Relaxed point defects in NaCa2Mg8Rh4 (I4/mmm)

Each is one defect in a periodic cell, named by the atoms that it adds and removes. Nearby atoms may have rearranged, and its site needn't be the most stable one. Unless it was free, the lattice is the bulk crystal's, which may come from another functional.

One Rh vacancy (Ca8Mg32Na4Rh15, net moment 0.5 μB), relaxed in r2SCAN:
59
Lattice="-9.3612 0 0 0 -9.3612 0 0 0 13.3745" pbc="T T T"
Ca -7.399 -7.399 0
Ca -1.962 -7.399 0
Rh -4.681 -4.681 0
Rh 0 -4.681 0
Ca -7.399 -1.962 0
Ca -1.962 -1.962 0
Rh -4.681 0 0
Mg -4.681 -6.856 1.613
Mg -6.856 -4.681 1.613
Mg -2.506 -4.681 1.613
Mg -4.681 -2.506 1.613
Mg 0 -6.231 2.267
Mg 0 -3.131 2.267
Mg -6.231 0 2.267
Mg -3.131 0 2.267
Na 0 0 2.708
Rh -7.033 -7.033 3.307
Rh -2.328 -7.033 3.307
Rh -7.033 -2.328 3.307
Rh -2.328 -2.328 3.307
Na -4.681 -4.681 3.889
Mg -4.681 -7.735 4.45
Mg -7.735 -4.681 4.45
Mg -1.627 -4.681 4.45
Mg -4.681 -1.627 4.45
Mg 0 -7.183 5.072
Mg 0 -2.179 5.072
Mg -7.183 0 5.072
Mg -2.179 0 5.072
Ca -6.619 -6.619 6.687
Ca -2.742 -6.619 6.687
Rh -4.681 -4.681 6.687
Rh 0 -4.681 6.687
Ca -6.619 -2.742 6.687
Ca -2.742 -2.742 6.687
Rh -4.681 0 6.687
Rh 0 0 6.687
Mg 0 -7.183 8.303
Mg 0 -2.179 8.303
Mg -7.183 0 8.303
Mg -2.179 0 8.303
Mg -4.681 -7.735 8.924
Mg -7.735 -4.681 8.924
Mg -1.627 -4.681 8.924
Mg -4.681 -1.627 8.924
Na -4.681 -4.681 9.486
Rh -7.033 -7.033 10.068
Rh -2.328 -7.033 10.068
Rh -7.033 -2.328 10.068
Rh -2.328 -2.328 10.068
Na 0 0 10.666
Mg 0 -6.231 11.107
Mg 0 -3.131 11.107
Mg -6.231 0 11.107
Mg -3.131 0 11.107
Mg -4.681 -6.856 11.761
Mg -6.856 -4.681 11.761
Mg -2.506 -4.681 11.761
Mg -4.681 -2.506 11.761
